Relaxed structures: Fm-3m Pt(111) on Pnma LaGaO3(110)

8 cells of Pt(111) on 1 of LaGaO3(110), with [10-1] along [001]; the film is strained by −1.0% and −1.3% in the plane and +1.8% along its normal. The learned potential PET-MAD placed the film on the substrate, for up to three pairs of terminations. DFT then relaxed up to 6 Å on each side of the interface, with the rest of the substrate held and the rest of the film rigid, and the same atoms of each slab alone.

The strained slab of Fm-3m Pt(111) alone (Pt48), relaxed in r2SCAN+rVV10:
48
Lattice="5.5103 0 0 0 9.5152 0 0 0 25.6" pbc="T T F"
Pt 0.067 1.641 7.079
Pt 2.822 1.641 7.079
Pt 1.444 4.02 7.08
Pt 4.199 4.02 7.08
Pt 0.067 6.399 7.08
Pt 2.822 6.399 7.08
Pt 1.444 8.778 7.08
Pt 4.199 8.778 7.08
Pt 0.066 0.037 9.382
Pt 2.821 0.037 9.382
Pt 1.443 2.416 9.382
Pt 4.198 2.416 9.382
Pt 0.066 4.795 9.383
Pt 2.821 4.795 9.382
Pt 1.443 7.173 9.383
Pt 4.198 7.173 9.383
Pt 1.444 0.81 11.661
Pt 4.199 0.81 11.661
Pt 0.066 3.188 11.661
Pt 2.821 3.188 11.661
Pt 1.443 5.567 11.661
Pt 4.199 5.567 11.661
Pt 0.066 7.946 11.661
Pt 2.821 7.946 11.661
Pt 0.068 1.587 13.943
Pt 2.823 1.587 13.943
Pt 1.445 3.966 13.943
Pt 4.201 3.966 13.943
Pt 0.068 6.345 13.943
Pt 2.823 6.345 13.943
Pt 1.445 8.724 13.943
Pt 4.201 8.724 13.943
Pt 0.07 -0.001 16.233
Pt 2.825 -0.001 16.233
Pt 1.448 2.378 16.233
Pt 4.203 2.378 16.233
Pt 0.07 4.757 16.233
Pt 2.825 4.757 16.233
Pt 1.448 7.136 16.233
Pt 4.203 7.136 16.233
Pt 1.449 0.794 18.562
Pt 4.204 0.794 18.562
Pt 0.071 3.173 18.562
Pt 2.827 3.173 18.562
Pt 1.449 5.552 18.562
Pt 4.204 5.552 18.562
Pt 0.071 7.931 18.562
Pt 2.827 7.931 18.562

The interface (Ga18La18O54Pt48), relaxed in r2SCAN+rVV10:
138
Lattice="5.5103 0 0 0 9.5152 0 0 0 48" pbc="T T F"
O 5.397 8.693 7.125
La 0.134 6.468 7.491
O 2.514 6.509 7.699
O 0.97 4.206 7.83
Ga 0.012 0.022 8.665
Ga 2.568 4.84 8.655
O 4.361 5.676 9.367
O 1.175 1.106 9.586
O 3.152 3.285 9.64
O 4.014 0.464 9.683
La 0.051 3.336 9.746
La 2.814 7.848 9.662
O 0.387 7.913 9.692
O 1.58 5.501 10.148
Ga 2.762 1.634 10.628
Ga 0.005 6.353 10.862
O 3.995 7.277 11.649
O 1.499 2.657 11.842
O 2.408 0.038 11.896
La 5.508 0.012 11.856
O 4.237 2.099 11.949
O 5.149 4.754 11.924
La 2.75 4.775 12.06
O 1.208 7.063 12.237
Ga 0 3.183 13.03
Ga 2.755 7.941 13.03
O 4.277 8.883 13.866
La 2.784 1.526 14.052
O 1.233 4.294 14.105
O 3.137 6.325 14.111
O 0.382 1.625 14.192
O 3.988 3.656 14.197
La 0.028 6.424 14.251
O 1.522 8.583 14.437
Ga 0 0.01 15.272
Ga 2.755 4.767 15.272
O 3.988 0.952 16.108
La 5.482 3.11 16.294
O 1.522 5.878 16.348
O 2.374 3.209 16.434
O 4.277 5.24 16.439
O 5.129 7.91 16.353
La 2.727 8.009 16.493
O 1.233 0.652 16.679
Ga 2.755 1.594 17.515
Ga 0 6.352 17.515
O 4.277 2.536 18.35
La 2.784 4.695 18.536
O 1.233 7.463 18.59
O 3.137 9.494 18.595
La 0.028 0.078 18.735
O 0.382 4.794 18.676
O 3.988 6.825 18.682
O 1.522 2.236 18.921
Ga 0 3.178 19.757
Ga 2.755 7.936 19.757
O 3.988 4.12 20.593
O 5.129 1.563 20.837
La 5.482 6.279 20.778
O 1.522 9.047 20.832
O 2.374 6.378 20.919
O 4.277 8.409 20.924
La 2.727 1.662 20.977
O 1.233 3.821 21.163
Ga 0.02 0.007 21.981
Ga 2.751 4.756 21.986
O 4.261 5.691 22.803
O 1.316 1.057 23.048
La 2.785 7.892 23.041
O 0.383 7.935 23.062
O 4.086 0.543 23.231
O 3.117 3.156 23.173
La 0.029 3.184 23.253
O 1.527 5.361 23.395
Ga 0.018 6.338 24.103
Ga 2.8 1.559 24.375
O 4.109 7.295 25.036
La 0.037 9.493 25.209
O 1.411 2.539 25.277
O 5.144 4.774 25.298
O 2.426 9.45 25.313
La 2.739 4.643 25.401
O 4.306 2.197 25.522
O 1.351 7.115 25.455
Ga 2.875 7.991 26.407
Ga 0.157 2.838 26.711
La 5.479 6.312 27.125
O 4.499 8.654 27.217
O 1.292 4.236 27.332
O 3.005 6.334 27.378
Pt 0.274 1.683 28.974
Pt 3.018 1.676 29.194
Pt 1.681 8.828 29.184
Pt 4.449 8.901 29.24
Pt 1.626 3.985 29.331
Pt 4.38 4.003 29.363
Pt 3.03 6.43 29.451
Pt 0.313 6.439 29.784
Pt 0.277 0.02 31.581
Pt 3.049 0.034 31.573
Pt 4.415 2.342 31.6
Pt 1.658 2.361 31.573
Pt 3.019 4.742 31.691
Pt 0.264 4.702 31.778
Pt 1.705 7.211 31.815
Pt 4.377 7.176 31.811
Pt 1.661 0.767 33.918
Pt 4.415 0.765 33.941
Pt 0.285 3.105 33.955
Pt 3.034 3.128 33.963
Pt 1.661 5.511 34.017
Pt 4.407 5.506 34.024
Pt 0.283 7.923 34.02
Pt 3.038 7.935 34.023
Pt 0.285 1.551 36.274
Pt 3.04 1.551 36.274
Pt 1.662 3.929 36.274
Pt 4.418 3.929 36.274
Pt 0.285 6.308 36.274
Pt 3.04 6.308 36.274
Pt 1.662 8.687 36.274
Pt 4.418 8.687 36.274
Pt 1.665 2.342 38.563
Pt 4.42 2.342 38.563
Pt 0.287 4.72 38.563
Pt 3.042 4.72 38.563
Pt 1.665 7.099 38.563
Pt 4.42 7.099 38.563
Pt 0.287 9.478 38.563
Pt 3.042 9.478 38.563
Pt 1.666 0.758 40.893
Pt 4.421 0.758 40.893
Pt 0.288 3.136 40.893
Pt 3.044 3.136 40.893
Pt 1.666 5.515 40.893
Pt 4.421 5.515 40.893
Pt 0.288 7.894 40.893
Pt 3.044 7.894 40.893

The interface (Ga18La18O54Pt48), relaxed in r2SCAN+rVV10:
138
Lattice="5.5103 0 0 0 9.5152 0 0 0 48" pbc="T T F"
O 2.406 6.041 7.272
O 4.608 8.413 7.347
La 0.14 6.249 7.404
O 4.757 4.139 7.535
Ga 3.097 4.709 8.327
Ga 5.481 9.45 8.524
O 1.237 1.104 9.167
O 4.123 5.893 9.424
La 2.917 7.907 9.353
O 3.028 3.272 9.542
O 0.554 7.936 9.542
O 4.084 0.525 9.625
La 0.02 3.222 9.574
O 1.294 5.295 9.632
Ga 2.732 1.595 10.476
Ga 0.038 6.351 10.67
O 4.102 7.419 11.483
O 1.475 2.617 11.644
O 2.372 0.034 11.693
La 5.49 0.003 11.7
O 5.122 4.748 11.725
La 2.717 4.785 11.734
O 4.228 2.115 11.761
O 1.328 6.92 11.991
Ga 0 3.183 12.825
Ga 2.755 7.941 12.825
O 4.277 8.883 13.661
La 2.784 1.526 13.847
O 1.233 4.294 13.901
O 3.137 6.325 13.906
O 0.382 1.625 13.987
O 3.988 3.656 13.992
La 0.028 6.424 14.046
O 1.522 8.583 14.232
Ga 0 0.01 15.067
Ga 2.755 4.767 15.067
O 3.988 0.952 15.903
La 5.482 3.11 16.089
O 1.522 5.878 16.143
O 5.129 7.91 16.148
O 2.374 3.209 16.229
O 4.277 5.24 16.235
La 2.727 8.009 16.288
O 1.233 0.652 16.474
Ga 2.755 1.594 17.31
Ga 0 6.352 17.31
O 4.277 2.536 18.145
La 2.784 4.695 18.331
O 1.233 7.463 18.385
O 3.137 9.494 18.39
La 0.028 0.078 18.53
O 0.382 4.794 18.471
O 3.988 6.825 18.477
O 1.522 2.236 18.716
Ga 0 3.178 19.552
Ga 2.755 7.936 19.552
O 3.988 4.12 20.388
O 5.129 1.563 20.632
La 5.482 6.279 20.573
O 1.522 9.047 20.627
O 2.374 6.378 20.714
O 4.277 8.409 20.719
La 2.727 1.662 20.773
O 1.233 3.821 20.958
Ga 0.017 0.011 21.777
Ga 2.724 4.773 21.785
O 4.139 5.805 22.697
O 1.297 1.075 22.858
La 2.805 7.939 22.856
O 0.382 7.957 22.887
O 4.076 0.584 22.96
La 0.016 3.19 23.031
O 3.108 3.182 22.964
O 1.38 5.258 23.1
Ga 0.026 6.353 23.92
Ga 2.811 1.59 24.139
La 0.08 0.086 25.028
O 2.511 9.431 24.984
O 1.408 2.54 25.106
O 5.079 4.801 25.121
O 1.55 6.854 25.066
O 4.313 7.523 25.079
La 2.707 4.649 25.182
O 4.318 2.19 25.282
Ga 2.67 7.974 26.15
Ga 0.117 2.927 26.504
La 0.001 6.383 26.957
O 1.251 4.326 27.131
O 1.101 8.582 27.079
O 3.074 6.488 27.24
Pt 5.491 1.816 28.774
Pt 2.78 1.799 29.026
Pt 1.343 8.997 29.073
Pt 4.115 8.989 29.144
Pt 1.406 4.11 29.174
Pt 4.154 4.119 29.197
Pt 2.795 6.555 29.304
Pt 0.01 6.565 29.634
Pt 2.72 0.163 31.421
Pt 5.51 0.159 31.446
Pt 1.367 2.498 31.392
Pt 4.122 2.468 31.461
Pt 2.76 4.867 31.541
Pt 5.505 4.827 31.623
Pt 1.446 7.306 31.656
Pt 4.119 7.331 31.682
Pt 1.381 0.909 33.764
Pt 4.133 0.897 33.788
Pt 0 3.239 33.803
Pt 2.746 3.263 33.81
Pt 1.383 5.647 33.868
Pt 4.13 5.638 33.87
Pt 0.016 8.058 33.872
Pt 2.764 8.07 33.877
Pt 0.006 1.691 36.122
Pt 2.761 1.691 36.122
Pt 1.384 4.07 36.122
Pt 4.139 4.07 36.122
Pt 0.006 6.449 36.122
Pt 2.761 6.449 36.122
Pt 1.384 8.827 36.122
Pt 4.139 8.827 36.122
Pt 0.009 0.103 38.412
Pt 2.764 0.103 38.412
Pt 1.386 2.482 38.412
Pt 4.141 2.482 38.412
Pt 0.009 4.861 38.412
Pt 2.764 4.861 38.412
Pt 1.386 7.24 38.412
Pt 4.141 7.24 38.412
Pt 1.387 0.898 40.741
Pt 4.143 0.898 40.741
Pt 0.01 3.277 40.741
Pt 2.765 3.277 40.741
Pt 1.387 5.656 40.741
Pt 4.143 5.656 40.741
Pt 0.01 8.035 40.741
Pt 2.765 8.035 40.741
